Crystal record: MgCuAgI4 (Ama2)

This crystal was derived from BeCu2I4 (I-42m; itself a constructed crystal) by replacing Be by Mg, then replacing 50% of the Cu by Ag in an ordered pattern, then rearranging the Ag and Cu atoms into a pattern of space group Ama2.

VASP relaxed the cell in HSE06, with PBE PAW potentials (Mg, Cu, Ag, I_GW), a 500 eV cutoff, Gaussian smearing of 0.02 eV, 25% exact exchange screened at 0.2 1/Å, and energies, forces and stresses corrected to twice the k-points along each axis by r2SCAN's change. A copy was also relaxed with r2SCAN (VASP).

Computing times, on virtual CPUs of a shared Intel Xeon server
Method | k-points | One run
HSE06 (VASP) | 2×2×2 | 5 min on 12 CPUs
r2SCAN (VASP) | 4×4×3 | 3.9 min on 16 CPUs
MS2 (VASP) | 4×4×3 | 7.6 min on 4 CPUs
One run is the wall time to compute the 14-atom cell from scratch, at fixed geometry with those k-points, plus any analysis of its bands, orbitals and charges, which differs between methods. Semilocal runs correct the energies, forces and stresses of HSE06 (VASP) for a coarse k-mesh, and a single run's time leaves them out.

Spin-orbit coupling is left out of the properties listed below, though the crystal holds I. The formation energy's elemental references include the I2 molecule. The HSE06 k-mesh is coarse, which can put its gap about 0.05 eV off.

data_MgCuAgI4
_symmetry_space_group_name_H-M 'Ama2'
_symmetry_Int_Tables_number 40
_cell_length_a 9.001
_cell_length_b 9.079
_cell_length_c 12.49
_cell_angle_alpha 90
_cell_angle_beta 90
_cell_angle_gamma 90
loop_
_atom_site_label
_atom_site_fract_x
_atom_site_fract_y
_atom_site_fract_z
Mg1 0.75 0.2449 0.2508
Ag1 0 0 0.5025
Cu1 0 0 0.9997
I1 0.25 0.012 0.3637
I2 0.25 0.0097 0.8825
I3 0.0006 0.2371 0.1254

Property | HSE06 | r2SCAN
Band gap (eV) | 3.28 | 2.34
Formation energy (eV/atom) | −0.786 | −0.777
Volume per atom (Å³) | 36.45 | 35.25

In HSE06 the gap is direct in this ordered cell; the valence edge is mainly I p and Cu d. Local-orbital PBEsol in the program GPAW disagrees on the band gap, giving 1.47 eV. The hybrid DD-r2SCANH in the program VASP has no result, as it needs a permittivity, and no sound one was reached.

At 0 K, the machine-learned potential PET-OMat-S finds no imaginary vibration in a supercell of 56 atoms. In HSE06 another ordering, of space group C2, lies 6 meV/atom lower.